Relaxed structures: SnCuPF

The amount of Ag in SnCuPF was varied, by putting it in place of one Cu atom in cells of 32 and 16 atoms. In each cell the atoms and the lattice relaxed.

SnCuPF (P4/mmm), relaxed in PBEsol (VASP):
{"group": "P4/mmm", "cell": {"a": 3.888, "c": 4.477}, "sites": [["Cu", "1d", 0.5, 0.5, 0.5], ["F", "1b", 0, 0, 0.5], ["P", "1c", 0.5, 0.5, 0], ["Sn", "1a", 0, 0, 0]]}

SnCuPF (P4/mmm), relaxed in AM05 (SIESTA):
{"group": "P4/mmm", "cell": {"a": 3.88, "c": 4.542}, "sites": [["Cu", "1d", 0.5, 0.5, 0.5], ["F", "1b", 0, 0, 0.5], ["P", "1c", 0.5, 0.5, 0], ["Sn", "1a", 0, 0, 0]]}

Ag substituting for Cu in SnCuPF (P4/mmm), 12.5% Ag, relaxed in PBEsol (VASP):
{"group": "I4/mmm", "cell": {"a": 10.997, "c": 9.025}, "sites": [["Ag", "2a", 0, 0, 0], ["Cu", "2b", 0, 0, 0.5], ["Cu", "4c", 0, 0.5, 0], ["Cu", "8h", 0.2488, 0.2488, 0], ["F", "8i", 0, 0.2561, 0], ["F", "8j", 0, 0.2595, 0.5], ["P", "4d", 0, 0.5, 0.25], ["P", "4e", 0, 0, 0.2605], ["P", "8f", 0.25, 0.25, 0.25], ["Sn", "16n", 0, 0.2512, 0.2514]]}

Ag substituting for Cu in SnCuPF (P4/mmm), 12.5% Ag, relaxed in r2SCAN (VASP):
{"group": "I4/mmm", "cell": {"a": 11.05, "c": 9.039}, "sites": [["Ag", "2a", 0, 0, 0], ["Cu", "2b", 0, 0, 0.5], ["Cu", "4c", 0, 0.5, 0], ["Cu", "8h", 0.2488, 0.2488, 0], ["F", "8i", 0, 0.2545, 0], ["F", "8j", 0, 0.2588, 0.5], ["P", "4d", 0, 0.5, 0.25], ["P", "4e", 0, 0, 0.2613], ["P", "8f", 0.25, 0.25, 0.25], ["Sn", "16n", 0, 0.2512, 0.2516]]}

Ag substituting for Cu in SnCuPF (P4/mmm), 12.5% Ag, relaxed in AM05 (SIESTA):
{"group": "I4/mmm", "cell": {"a": 10.973, "c": 9.158}, "sites": [["Ag", "2b", 0, 0, 0.5], ["Cu", "2a", 0, 0, 0], ["Cu", "4c", 0, 0.5, 0], ["Cu", "8h", 0.2482, 0.2482, 0.5], ["F", "8i", 0, 0.2588, 0], ["F", "8j", 0, 0.257, 0.5], ["P", "4d", 0, 0.5, 0.25], ["P", "4e", 0, 0, 0.2393], ["P", "8f", 0.25, 0.25, 0.25], ["Sn", "16n", 0, 0.2512, 0.2485]]}

Ag substituting for Cu in SnCuPF (P4/mmm), 25% Ag, relaxed in PBEsol (VASP):
{"group": "I4/mmm", "cell": {"a": 7.779, "c": 9.091}, "sites": [["Ag", "2a", 0, 0, 0], ["Cu", "2b", 0, 0, 0.5], ["Cu", "4c", 0, 0.5, 0], ["F", "8h", 0.249, 0.249, 0.5], ["P", "4d", 0, 0.5, 0.25], ["P", "4e", 0, 0, 0.2604], ["Sn", "8f", 0.25, 0.25, 0.25]]}

Ag substituting for Cu in SnCuPF (P4/mmm), 25% Ag, relaxed in r2SCAN (VASP):
{"group": "I4/mmm", "cell": {"a": 7.816, "c": 9.112}, "sites": [["Ag", "2a", 0, 0, 0], ["Cu", "2b", 0, 0, 0.5], ["Cu", "4c", 0, 0.5, 0], ["F", "8h", 0.2486, 0.2486, 0], ["P", "4d", 0, 0.5, 0.25], ["P", "4e", 0, 0, 0.2614], ["Sn", "8f", 0.25, 0.25, 0.25]]}

Ag substituting for Cu in SnCuPF (P4/mmm), 25% Ag, relaxed in AM05 (SIESTA):
{"group": "I4/mmm", "cell": {"a": 7.767, "c": 9.222}, "sites": [["Ag", "2a", 0, 0, 0], ["Cu", "2b", 0, 0, 0.5], ["Cu", "4c", 0, 0.5, 0], ["F", "8h", 0.247, 0.247, 0.5], ["P", "4d", 0, 0.5, 0.25], ["P", "4e", 0, 0, 0.2604], ["Sn", "8f", 0.25, 0.25, 0.25]]}
